Relaxed point defects in In2Te5O13 (P-1)

Each is one defect in a periodic cell, named by the atoms that it adds and removes. Nearby atoms may have rearranged, and its site needn't be the most stable one. Unless it was free, the lattice is the bulk crystal's, which may come from another functional.

In in place of one O atom (In13O77Te30, charge -1), loosely relaxed in r2SCAN+rVV10:
120
Lattice="-9.0262 -8.245 -0.0059 7.3741 0.4807 10.4061 -10.9417 8.3429 0.0102" pbc="T T T"
O -16.388 1.46 0.038
O -3.117 1.348 0.064
O -9.714 1.506 0.112
Te -7.019 5.181 0.234
Te -9.482 -3.105 0.295
Te -13.748 5.186 0.287
O -7.875 -5.542 0.522
O -12.124 2.868 0.515
O -5.546 2.899 0.609
O -14.204 -0.044 0.828
O -0.881 -0.036 0.849
Te -6.057 -1.105 1.006
O -5.363 -4.241 1.142
Te -12.606 -1.086 1.067
O -7.548 -0.019 1.12
Te -10.307 7.132 1.068
O -12.052 -4.28 1.176
O -9.676 4.149 1.304
O -5.027 0.229 1.927
O -18.345 0.251 1.941
O -11.677 0.311 1.936
In -16.095 0.421 1.921
In -2.752 0.401 1.988
In -9.387 0.516 1.98
O -14.52 2.211 2.12
O -1.294 2.146 2.282
O -7.93 2.355 2.338
O -9.594 -1.654 2.388
O -2.798 -1.737 2.359
O -7.061 6.585 2.483
In -8.178 -6.1 2.594
In -5.816 2.244 2.576
In -12.43 2.334 2.589
O -10.973 6.483 2.815
O -13.265 -1.74 2.884
O -6.05 -6.114 2.986
Te -4.636 -4.843 2.959
O -8.765 -4.088 3.109
O -6.81 -2.08 3.085
O -10.379 2.263 3.145
Te -2.357 3.468 3.117
O -3.736 2.157 3.163
Te -9.043 3.61 3.174
O -12.957 4.283 3.25
O -6.001 4.24 3.326
Te -8.588 -2.354 3.816
Te -1.674 -2.209 3.813
Te -5.86 6.033 3.84
O -8.604 0.102 4.049
O -2.079 -0.024 4.074
O -15.251 0.173 4.05
O -12.779 1.41 4.549
O 0.546 1.373 4.561
O -6.148 1.534 4.583
O -4.082 -5.458 4.783
In -5.757 -2.819 4.771
Te -4.446 -0.111 4.893
Te -11.495 -0.468 4.981
O -8.544 2.806 5.04
O -1.783 2.829 5.009
O -3.834 -1.998 5.108
Te 2.041 -0.49 5.105
Te -7.793 1.096 5.438
Te -14.47 1.174 5.446
O -10.852 -2.247 5.476
O -8.204 6.072 5.463
O -6.117 -0.832 5.735
Te -0.972 1.198 5.674
O -13.119 -0.762 5.927
O 0.411 -0.815 6.012
O -10.631 0.487 6.356
O 2.911 0.46 6.457
O -3.831 0.611 6.477
Te -6.69 -4.374 6.629
Te -11.092 2.877 6.622
Te -4.371 2.935 6.689
O 0.034 2.254 7.14
O -0.324 -3.718 7.245
Te -10.129 -2.962 7.26
O -8.852 -1.543 7.276
O -4.557 4.685 7.277
Te -7.626 5.257 7.295
Te -3.355 -2.973 7.363
O -2.141 -1.547 7.356
O -1.75 -6.064 7.472
O -5.965 2.255 7.496
O -6.47 6.732 7.455
In -6.718 -1.685 7.785
In -0.054 -1.694 7.917
In -4.385 6.71 7.936
O -9.884 2.307 7.978
O 1.997 -2.084 8.148
O -4.596 -1.759 8.073
O -3.206 2.408 8.095
O -2.276 6.455 8.18
In -9.807 0.159 8.442
O -7.517 0.304 8.442
In 3.403 0.124 8.532
In -3.017 0.244 8.532
O -0.851 0.259 8.498
O 5.638 0.361 8.499
O 2.299 2.105 8.602
Te 0.345 1.739 8.998
O -2.828 -3.596 9.137
O -0.373 4.709 9.147
O -7.024 4.666 9.173
Te -2.29 -6.646 9.405
O -11.746 0.505 9.424
Te -6.536 1.622 9.381
O -4.976 0.518 9.519
O 1.436 0.065 9.557
O -6.98 -2.236 9.856
O -0.403 -2.292 9.981
O -4.671 6.148 9.997
Te -5.565 -4.721 10.105
Te 1.156 -4.697 10.094
Te -3.054 3.694 10.171
O -2.866 -0.96 10.282
O 3.716 -1.038 10.308
O -9.454 -0.894 10.281

In in place of one O atom (In13O77Te30, charge -3), loosely relaxed in r2SCAN+rVV10:
120
Lattice="-9.0262 -8.245 -0.0059 7.3741 0.4807 10.4061 -10.9417 8.3429 0.0102" pbc="T T T"
O -16.386 1.574 0.03
O -9.691 1.539 0.087
Te -13.754 5.193 0.219
Te -9.493 -3.111 0.341
O -2.895 1.407 0.382
O -5.445 2.639 0.402
O -12.157 2.785 0.429
Te -7.109 5.269 0.355
O -7.941 -5.533 0.504
O -0.866 -0.014 0.915
O -14.196 0.05 0.862
O -7.518 0.131 0.941
Te -12.672 -1.114 1.044
Te -6.044 -1.034 1.014
O -5.498 -4.103 1.069
Te -10.245 7.227 1.067
O -9.783 4.156 1.238
O -11.912 -4.087 1.343
O -11.668 0.271 1.874
In -16.053 0.53 1.922
In -9.401 0.484 1.924
O -4.997 0.232 1.954
O -18.288 0.325 1.951
O -14.519 2.276 2.116
In -2.704 0.43 2.187
O -7.889 2.456 2.262
O -2.702 -1.774 2.396
O -9.441 -1.636 2.384
O -1.238 2.238 2.438
O -7.019 6.625 2.444
In -12.445 2.274 2.526
In -5.765 2.274 2.485
In -8.158 -6.047 2.627
Te -4.664 -4.626 2.813
O -6.65 -1.739 2.832
O -6.012 -6.022 2.883
O -13.264 -1.644 2.93
O -8.535 -3.992 3.039
O 0.098 -1.685 2.953
O -10.359 2.169 3.055
Te -9.117 3.598 3.107
Te -2.397 3.58 3.106
O -3.735 2.215 3.178
O -12.31 4.281 3.195
O -5.853 4.28 3.241
Te -8.266 -2.266 3.747
Te -1.52 -2.261 3.801
Te -5.853 6.056 3.83
O -15.289 0.227 4.032
O -8.623 0.15 4.023
O -1.977 -0.021 4.124
O -6.164 1.436 4.495
O -12.845 1.484 4.524
O 0.514 1.33 4.587
O -4.185 -5.36 4.881
Te -11.47 -0.48 4.944
O -8.539 2.869 4.949
Te -4.8 -0.553 4.972
Te 1.935 -0.5 5.049
In -6.021 -3.935 5.12
O -1.839 2.762 5.187
O -10.661 -2.168 5.424
Te -7.81 1.145 5.399
Te -14.518 1.243 5.424
O -8.279 6.038 5.431
O -4.225 -2.358 5.472
Te -1.087 1.084 5.636
O -13.105 -0.836 5.831
O -6.466 -0.85 5.839
O 0.339 -0.927 5.969
O -10.68 0.538 6.326
O -4.056 0.389 6.406
O 2.86 0.45 6.363
Te -11.137 2.843 6.582
Te -4.309 2.787 6.581
O -4.31 4.582 7.114
O -0.25 -3.726 7.184
O 0.174 1.893 7.21
Te -7.756 5.257 7.239
Te -10.131 -2.885 7.305
O -2.207 -1.667 7.271
O -6.471 6.633 7.321
Te -3.456 -3.061 7.386
O -8.934 -1.401 7.391
O -1.773 -6.062 7.474
Te -7.222 -4.152 7.451
O -5.951 2.31 7.504
In -4.392 6.575 7.825
In -0.119 -1.741 7.9
In -6.768 -1.486 7.949
O -3.194 2.211 8.003
O -9.922 2.319 7.956
O 1.989 -1.951 8.122
O -11.349 -1.658 8.143
O -4.617 -1.799 8.184
O -5.19 -6.089 8.419
In -3.207 0.052 8.444
In 3.475 0.077 8.391
In -9.886 0.209 8.472
O -7.606 0.444 8.488
O -5.164 8.491 8.525
O -1.058 0.115 8.657
Te 0.01 1.621 9.08
O -7.084 4.678 9.13
O -2.762 -3.59 9.176
O 1.517 0.433 9.342
O -0.556 4.852 9.271
Te -2.403 -6.702 9.426
Te -6.545 1.729 9.385
O -5.093 0.472 9.46
O -11.701 0.607 9.59
O -4.668 6.018 9.907
Te -5.4 -4.888 9.957
Te 1.053 -4.653 10.043
O -0.413 -2.267 9.979
O -7.08 -2.046 10.056
Te -3.092 3.695 10.11
O 3.758 -1.019 10.229
O -2.943 -0.986 10.325
O -9.542 -0.796 10.396

In in place of one O atom (In13O77Te30, charge +2, atomic moments summing to 0.6 μB), loosely relaxed in r2SCAN+rVV10:
120
Lattice="-9.0262 -8.245 -0.0059 7.3741 0.4807 10.4061 -10.9417 8.3429 0.0102" pbc="T T T"
O -9.747 1.465 0.003
O -3.06 1.394 0.078
O -16.294 1.613 0.138
Te -9.551 -3.067 0.291
Te -13.697 5.175 0.322
Te -7.092 5.191 0.29
O -12.157 2.771 0.442
O -7.901 -5.513 0.487
O -5.54 2.725 0.513
O -0.838 0.022 0.932
O -14.186 0.08 0.906
O -7.5 0.112 0.874
Te -6.007 -1.115 1.037
Te -10.217 7.235 1.084
O -12.128 -4.192 1.181
Te -12.706 -1.118 1.173
O -9.712 4.114 1.221
O -5.485 -4.109 1.259
O -18.257 0.345 1.943
O -11.674 0.281 1.887
In -9.396 0.522 1.932
O -4.998 0.188 1.967
In -2.762 0.4 1.984
In -16.036 0.573 2.032
O -9.422 -1.621 2.242
O -1.309 2.225 2.293
O -14.568 2.4 2.296
O -7.925 2.394 2.281
O -2.597 -1.737 2.373
In -12.465 2.278 2.547
O -7.03 6.636 2.458
In -8.197 -6.038 2.553
In -5.822 2.241 2.587
O -6.681 -1.763 2.836
O -13.269 -1.631 3.011
O -6.11 -6.013 3.103
Te -4.788 -4.648 3.098
O -8.618 -4.022 3.071
O 0.141 -1.618 3.075
O -10.378 2.169 3.05
O -3.752 2.157 3.094
Te -2.422 3.504 3.116
Te -9.128 3.586 3.12
O -12.206 4.306 3.11
O -5.846 4.278 3.247
Te -8.338 -2.269 3.691
Te -1.503 -2.32 3.803
Te -5.903 6.039 3.854
O -8.637 0.138 4.002
O -15.292 0.221 4.1
O -2.112 0.079 4.151
O 0.433 1.361 4.537
O -6.188 1.436 4.564
O -12.79 1.53 4.559
O -4.233 -5.402 4.999
Te 1.74 -0.742 4.98
Te -11.401 -0.481 5.01
Te -4.65 -0.398 4.998
O -8.573 2.847 4.98
O -1.918 2.822 4.98
O -4.01 -2.21 5.343
Te -7.868 1.132 5.41
O -10.629 -2.185 5.458
Te -1.203 1.101 5.463
Te -14.422 1.204 5.462
O -8.47 5.913 5.484
In -6.092 -3.155 5.622
O 0.074 -1.001 5.85
O -13.032 -0.771 5.927
O -6.284 -0.89 5.958
Te -6.691 -5.909 6.447
O -10.527 0.528 6.362
O -3.95 0.492 6.488
O 2.41 0.167 6.556
Te -4.46 2.885 6.606
Te -11.12 2.912 6.68
O -4.489 4.684 7.09
O -0.525 -3.686 7.304
Te -3.255 -3.133 7.303
Te -10.015 -2.944 7.287
O -8.662 -1.624 7.362
Te -7.753 5.258 7.364
O -6.524 6.698 7.371
O -2.345 -1.502 7.512
O -12.692 2.183 7.485
O 0.748 2.331 7.525
O -6.07 2.364 7.512
O -5.433 -6.169 7.84
O -5.051 -2.652 7.761
In -0.153 -1.668 7.896
In -4.37 6.623 7.88
O -3.273 2.405 8.014
O -11.233 -1.747 8.1
In -6.593 -1.223 8.127
O -9.962 2.38 8.079
O 1.923 -2.008 8.227
In -9.874 0.163 8.444
In 3.546 0.026 8.538
O -0.873 0.356 8.503
O -7.731 0.537 8.514
O 5.763 0.207 8.573
In -3.062 0.348 8.598
O -2.926 -3.614 9.178
O -5.237 0.312 9.228
O -7.069 4.707 9.212
O -0.417 4.709 9.189
Te -2.305 -6.669 9.431
Te 0.151 1.68 9.404
Te -6.581 1.75 9.411
O 1.653 0.497 9.512
O -11.687 0.523 9.585
O -4.641 6.037 9.944
O -7.036 -2.185 9.959
O -0.497 -2.167 9.969
Te -5.51 -4.678 10.127
Te -3.108 3.706 10.105
Te 1.155 -4.605 10.155
O -3.075 -0.989 10.241
O -9.548 -0.906 10.306
O 3.794 -1.022 10.367

In in place of one O atom (In13O77Te30, charge +4, atomic moments summing to 0.7 μB), loosely relaxed in r2SCAN+rVV10:
120
Lattice="-9.0262 -8.245 -0.0059 7.3741 0.4807 10.4061 -10.9417 8.3429 0.0102" pbc="T T T"
O -2.959 1.433 0.05
O -9.719 1.463 0.012
O -16.309 1.6 0.11
Te -13.683 5.194 0.296
Te -7.135 5.177 0.325
Te -9.501 -3.045 0.387
O -12.148 2.772 0.445
O -7.907 -5.523 0.498
O -5.505 2.693 0.51
O -14.166 0.114 0.908
O -7.482 0.094 0.903
O -0.814 0.075 0.894
Te -10.122 7.252 0.908
Te -5.963 -1.128 1.057
O -12.127 -4.168 1.198
O -5.491 -4.133 1.25
Te -12.71 -1.115 1.186
O -9.704 4.11 1.227
O -4.946 0.198 1.934
O -18.256 0.324 1.905
O -11.662 0.275 1.898
In -9.396 0.521 1.948
In -2.719 0.414 2.002
In -16.028 0.557 2.007
O -2.408 -1.718 2.331
O -9.358 -1.641 2.296
O -1.285 2.288 2.304
O -14.556 2.447 2.271
O -7.919 2.375 2.294
O -7.001 6.626 2.406
In -12.45 2.286 2.543
In -8.196 -6.031 2.564
In -5.815 2.251 2.589
O -6.594 -1.711 2.915
O -13.251 -1.623 3.026
O -6.11 -6.069 3.102
Te -4.819 -4.692 3.058
O -8.358 -3.992 3.128
O -10.376 2.159 3.064
O -3.737 2.156 3.083
Te -2.444 3.531 3.13
Te -9.124 3.574 3.131
O -12.209 4.285 3.186
O -5.809 4.289 3.231
O 0.283 -1.737 3.33
Te -8.248 -2.228 3.741
Te -5.9 6.048 3.841
Te -1.486 -2.345 3.87
O -8.644 0.108 4.024
O -15.236 0.222 4.037
O -2.026 0.106 4.126
O -6.192 1.449 4.564
O 0.46 1.424 4.59
O -12.802 1.558 4.575
Te 1.602 -0.856 4.769
O -4.271 -5.398 4.987
Te -11.436 -0.447 4.968
Te -4.627 -0.37 4.95
O -8.59 2.816 5.003
O -1.924 2.853 4.986
O -3.984 -2.195 5.118
O -10.594 -2.101 5.445
Te -7.85 1.123 5.421
O -8.545 5.895 5.428
Te -1.215 1.138 5.486
Te -14.449 1.194 5.457
In -5.717 -3.189 5.753
O -6.242 -0.971 5.89
O 0.076 -0.933 5.898
O -13.061 -0.774 5.887
Te -6.817 -6.068 6.449
O 2.452 0.283 6.424
O -10.645 0.635 6.366
O -3.911 0.456 6.477
Te -11.211 2.81 6.624
Te -4.498 2.88 6.617
O -4.648 4.67 7.104
O -0.853 -3.651 7.317
Te -10.026 -2.907 7.283
Te -7.736 5.278 7.324
O -6.555 6.756 7.326
O -1.875 -6.134 7.373
Te -2.932 -3.304 7.404
O -8.681 -1.575 7.379
O -6.121 2.286 7.454
O 0.674 2.331 7.523
O -2.349 -1.537 7.566
O -5.107 -2.765 7.718
In -4.4 6.627 7.839
O -5.568 -6.114 7.864
In -0.147 -1.62 7.923
O -11.258 -1.712 8.076
In -6.575 -1.268 8.123
O -10.096 2.402 8.098
O -3.36 2.398 8.066
O 1.91 -1.997 8.169
In -9.868 0.185 8.43
In 3.516 0.035 8.529
O -0.91 0.363 8.543
O -7.738 0.498 8.544
O 5.715 0.222 8.585
In -3.093 0.32 8.601
O -5.239 0.282 9.219
O -7.084 4.743 9.18
O -0.425 4.744 9.173
O -2.921 -3.668 9.271
Te -6.572 1.732 9.391
Te -2.419 -6.667 9.522
O 1.612 0.451 9.495
Te 0.114 1.658 9.477
O -11.71 0.501 9.567
O -4.644 6.069 9.9
O -0.468 -2.182 9.999
O -7.105 -2.114 10.02
Te -5.496 -4.638 10.127
Te 1.133 -4.617 10.138
Te -3.1 3.698 10.104
O -3.027 -0.987 10.3
O 3.774 -1.008 10.37
O -9.699 -0.916 10.359

In in place of one O atom (In13O77Te30, charge -2, atomic moments summing to 0.7 μB), loosely relaxed in r2SCAN+rVV10:
120
Lattice="-9.0262 -8.245 -0.0059 7.3741 0.4807 10.4061 -10.9417 8.3429 0.0102" pbc="T T T"
O -16.389 1.494 0.032
O -9.7 1.536 0.077
O -2.955 1.373 0.164
Te -7.034 5.185 0.241
Te -9.521 -3.118 0.314
Te -13.714 5.145 0.263
O -7.905 -5.545 0.524
O -12.13 2.856 0.46
O -5.519 2.934 0.621
O -14.238 -0.063 0.794
O -0.838 -0.011 0.896
Te -12.646 -1.117 1.029
O -5.423 -4.174 1.088
Te -6.073 -1.15 1.056
O -7.517 0.014 1.079
Te -10.231 7.193 1.082
O -12.038 -4.26 1.22
O -9.704 4.156 1.267
O -5.004 0.205 1.887
O -18.275 0.313 1.933
O -11.69 0.281 1.877
In -16.05 0.48 1.949
In -9.397 0.517 1.921
In -2.707 0.401 2.053
O -14.485 2.154 2.108
O -9.579 -1.628 2.346
O -1.255 2.2 2.322
O -7.915 2.401 2.301
O -2.68 -1.746 2.442
In -12.424 2.274 2.53
O -7.06 6.609 2.498
In -8.139 -6.041 2.625
In -5.807 2.259 2.571
O -5.993 -6.035 2.945
Te -4.58 -4.729 2.87
O -13.282 -1.694 2.894
O -10.835 6.641 2.934
Te -2.41 3.512 3.047
O -8.64 -4.013 3.091
O -6.779 -1.908 3.055
O -3.737 2.141 3.139
O -10.363 2.191 3.073
Te -9.097 3.603 3.129
O -12.364 4.282 3.249
O -5.94 4.25 3.364
Te -8.553 -2.27 3.795
Te -1.495 -2.266 3.827
Te -5.864 6.05 3.853
O -8.625 0.145 4.004
O -1.996 0.076 4.132
O -15.294 0.234 4.085
O 0.524 1.336 4.545
O -12.785 1.443 4.535
O -6.164 1.498 4.562
O -4.034 -5.339 4.776
In -5.776 -3.032 4.755
Te -4.576 -0.223 4.936
Te -11.518 -0.453 4.969
O -8.559 2.827 5.006
O -1.821 2.808 5.037
Te 2.012 -0.489 5.146
O -3.903 -2.054 5.262
O -10.822 -2.222 5.445
Te -7.832 1.115 5.413
Te -14.481 1.272 5.428
O -8.187 6.062 5.474
Te -1.076 1.132 5.554
O -6.224 -0.877 5.719
O -13.131 -0.74 5.921
O 0.386 -0.903 6.019
O -10.627 0.521 6.319
O 2.867 0.442 6.52
O -3.921 0.579 6.473
Te -7.128 -4.32 6.636
Te -11.134 2.904 6.627
Te -4.387 2.928 6.652
Te -10.151 -2.95 7.244
O -4.525 4.706 7.187
O -0.444 -3.698 7.261
O -8.912 -1.499 7.284
O 0.298 2.012 7.25
Te -7.599 5.216 7.258
Te -3.359 -2.975 7.362
O -2.166 -1.549 7.36
O -12.691 2.222 7.494
O -5.992 2.283 7.491
O -6.487 6.722 7.477
In -6.774 -1.711 7.773
In -4.39 6.706 7.913
In -0.053 -1.657 7.978
O -9.896 2.325 7.955
O -4.641 -1.804 8.08
O -3.248 2.404 8.07
O 1.968 -2.27 8.15
O -2.293 6.509 8.155
In -9.838 0.163 8.431
O -7.552 0.319 8.42
In -3.105 0.221 8.518
O 5.659 0.336 8.547
In 3.425 0.086 8.561
O -1.001 0.249 8.609
O 2.536 2.052 8.864
O -2.803 -3.595 9.144
Te 0.308 1.617 9.074
O -6.968 4.621 9.168
O -0.414 4.723 9.159
O 1.352 -0.074 9.385
Te -6.575 1.628 9.37
Te -2.305 -6.643 9.458
O -11.717 0.528 9.508
O -5.025 0.498 9.507
O -7.016 -2.203 9.855
Te -5.574 -4.836 10.032
O -0.429 -2.274 10.03
O -4.65 6.127 9.971
Te 1.113 -4.684 10.073
Te -3.063 3.711 10.12
O 3.717 -1.08 10.325
O -2.946 -0.992 10.282
O -9.492 -0.892 10.288

In in place of one O atom (In13O77Te30, charge -4, atomic moments summing to 0.7 μB), loosely relaxed in r2SCAN+rVV10:
120
Lattice="-9.0262 -8.245 -0.0059 7.3741 0.4807 10.4061 -10.9417 8.3429 0.0102" pbc="T T T"
O -16.373 1.57 0.043
O -9.685 1.555 0.08
Te -13.773 5.183 0.237
Te -9.492 -3.061 0.38
O -2.886 1.411 0.377
O -5.432 2.643 0.385
O -12.161 2.775 0.436
Te -7.096 5.262 0.368
O -7.936 -5.543 0.517
O -14.197 0.038 0.849
O -0.863 -0.017 0.912
O -7.459 0.216 0.924
Te -12.659 -1.113 1.033
O -5.503 -4.105 1.106
Te -6.052 -1.026 1.058
Te -10.24 7.222 1.059
O -9.79 4.175 1.225
O -11.928 -4.096 1.354
O -18.286 0.313 1.947
O -11.651 0.257 1.874
In -9.369 0.491 1.9
O -4.97 0.245 1.962
In -16.036 0.542 1.953
O -9.259 -1.644 2.157
In -2.702 0.43 2.184
O -14.51 2.228 2.154
O -7.88 2.509 2.253
O -2.669 -1.784 2.365
O -1.243 2.203 2.441
In -12.44 2.262 2.536
In -5.758 2.29 2.471
O -7.008 6.637 2.457
In -8.147 -6.056 2.633
O -6.632 -1.683 2.847
O -6.006 -6.046 2.903
Te -4.628 -4.624 2.875
O -13.253 -1.625 2.94
O -8.645 -4.021 3.035
O 0.107 -1.676 2.962
O -10.348 2.172 3.028
Te -9.132 3.622 3.099
Te -2.38 3.569 3.107
O -3.734 2.217 3.186
O -12.241 4.273 3.196
O -5.822 4.295 3.229
Te -8.289 -2.309 3.783
Te -1.511 -2.267 3.792
Te -5.836 6.065 3.839
O -8.638 0.18 3.995
O -1.996 -0.044 4.121
O -15.269 0.211 4.06
O -12.797 1.433 4.533
O -6.184 1.477 4.483
O 0.501 1.302 4.581
O -4.098 -5.364 4.863
O -8.558 2.903 4.939
In -6.101 -3.751 5.035
Te -11.482 -0.519 4.975
Te -4.819 -0.517 4.952
Te 1.936 -0.505 5.053
O -1.845 2.744 5.19
O -4.279 -2.327 5.428
Te -14.488 1.245 5.436
Te -7.832 1.165 5.377
O -8.273 6.033 5.436
O -10.797 -2.237 5.527
Te -1.095 1.069 5.64
O -13.128 -0.828 5.86
O -6.482 -0.781 5.852
O 0.338 -0.943 5.97
O -10.687 0.508 6.347
O -4.049 0.41 6.385
O 2.853 0.444 6.37
Te -11.132 2.837 6.592
Te -4.326 2.789 6.582
O -4.338 4.575 7.142
O -0.259 -3.731 7.182
O -2.215 -1.661 7.237
O 0.147 1.897 7.175
Te -7.758 5.248 7.245
Te -10.152 -2.918 7.345
O -6.478 6.629 7.339
Te -7.195 -4.178 7.414
Te -3.457 -3.065 7.394
O -8.957 -1.43 7.395
O -1.771 -6.07 7.476
O -5.961 2.295 7.503
In -4.399 6.568 7.848
In -0.13 -1.744 7.908
In -6.788 -1.507 7.932
O -3.204 2.21 7.996
O -9.918 2.312 7.962
O 1.974 -1.975 8.123
O -4.632 -1.789 8.152
O -2.333 6.549 8.217
O -5.147 -6.084 8.414
In -3.219 0.05 8.414
In 3.479 0.082 8.392
In -9.888 0.196 8.479
O -7.616 0.428 8.487
O -5.161 8.487 8.542
O -1.067 0.118 8.653
Te 0.023 1.622 9.052
O -7.101 4.666 9.138
O -2.761 -3.563 9.152
O 1.518 0.445 9.264
O -0.541 4.826 9.303
Te -2.406 -6.7 9.438
Te -6.562 1.717 9.392
O -5.095 0.474 9.462
O -11.699 0.604 9.592
Te -5.386 -4.88 9.947
O -4.683 6.004 9.923
O -0.418 -2.233 9.998
O -7.079 -2.054 10.042
Te 1.067 -4.647 10.082
Te -3.105 3.7 10.11
O 3.751 -1.027 10.228
O -2.992 -0.983 10.28
O -9.545 -0.814 10.397

In in place of one Te atom (In13O78Te29, charge -3), loosely relaxed in r2SCAN+rVV10:
120
Lattice="-9.0262 -8.245 -0.0059 7.3741 0.4807 10.4061 -10.9417 8.3429 0.0102" pbc="T T T"
O -16.34 1.526 0.146
O -9.718 1.516 0.105
Te -7.004 5.006 0.258
Te -13.764 5.2 0.27
Te -9.371 -3.051 0.371
O -5.667 3.009 0.355
O -12.203 2.803 0.491
O -7.853 -5.484 0.573
O -0.835 -0.033 0.919
O -14.173 0.107 0.904
O -7.525 0.095 0.91
Te -10.091 7.188 0.931
Te -12.632 -1.051 1.019
Te -5.998 -1.079 1.002
O -11.792 -3.924 1.14
O -9.79 4.146 1.19
O -5.421 -4.187 1.252
O -18.25 0.307 1.911
O -11.642 0.283 1.936
O -4.995 0.295 1.851
In -2.774 0.459 1.949
In -16.019 0.52 2.033
In -9.405 0.503 1.978
O -10.237 -5.898 2.247
O -7.949 2.414 2.226
O -14.567 2.393 2.301
O -2.729 -1.696 2.371
In -5.802 2.331 2.368
O -9.413 -1.645 2.486
O -7.033 6.639 2.483
In -8.156 -6.028 2.614
In -12.458 2.286 2.571
O -3.71 2.296 2.836
Te -11.433 -4.578 2.898
O -13.245 -1.682 2.899
O -6.618 -1.71 2.885
O -10.882 6.563 3.025
O -6.076 -6.082 3.139
Te -4.763 -4.711 3.146
O -10.384 2.252 3.089
Te -9.085 3.633 3.098
O -12.594 4.287 3.229
O -5.894 4.288 3.23
O -8.239 -4.007 3.336
Te -1.581 -2.262 3.796
Te -8.205 -2.203 3.843
Te -5.837 6.062 3.825
O -8.628 0.202 4.045
O -2.028 0.15 4.002
O -15.217 0.202 4.089
O -6.146 1.511 4.393
O -12.774 1.448 4.539
O 0.447 1.389 4.558
O -8.483 2.945 4.901
O -4.193 -5.441 4.981
Te -4.775 -0.683 4.955
Te 1.795 -0.625 4.975
Te -11.416 -0.517 4.996
O -1.955 2.813 5.03
O -10.684 -2.252 5.434
Te -1.244 1.122 5.431
Te -7.724 1.22 5.364
O -8.359 6.011 5.435
O -4.268 -2.399 5.462
Te -14.401 1.198 5.492
O -6.485 -0.767 5.832
O 0.197 -0.958 5.902
O -13.067 -0.834 5.882
O -3.96 0.401 6.293
O 2.653 0.383 6.343
O -10.621 0.437 6.403
Te -4.34 2.781 6.546
Te -6.819 -5.478 6.567
Te -11.095 2.853 6.653
O -7.004 -3.682 7.106
O -4.339 4.577 7.094
O 0.072 -3.72 7.242
O -1.842 -5.936 7.301
Te -10.135 -3.001 7.274
Te -7.864 5.301 7.298
O -6.521 6.638 7.312
O -8.89 -1.58 7.365
O 0.597 2.195 7.438
O -2.283 -1.687 7.455
O -5.958 2.284 7.494
Te -3.647 -3.203 7.662
In -6.785 -1.661 7.79
In -4.429 6.568 7.838
In -0.221 -1.739 7.886
O -3.171 2.214 7.927
O -5.675 -6.028 7.969
O 1.948 -1.8 8.13
O -4.708 -1.633 8.129
O -10.012 2.238 8.12
O -2.326 6.384 8.139
In -3.195 0.044 8.382
In 3.456 0.064 8.41
In -9.845 0.115 8.499
O 5.695 0.212 8.497
O -0.943 0.302 8.515
O -7.587 0.352 8.482
O -2.428 -3.591 9.223
O -0.461 4.635 9.164
O -7.148 4.727 9.178
Te -6.582 1.69 9.356
Te 0.054 1.661 9.359
O 1.599 0.508 9.52
O -5.016 0.595 9.544
Te -2.578 -6.706 9.622
O -11.727 0.401 9.591
In -5.425 -4.432 9.79
O -7.07 -2.138 9.872
O -4.702 6.033 9.899
O -0.296 -2.089 10.041
Te -3.148 3.665 10.119
Te 1.173 -4.665 10.157
O -9.597 -1.015 10.329
O 3.749 -1.003 10.265
O -2.88 -0.946 10.345
O 4.579 1.801 10.359
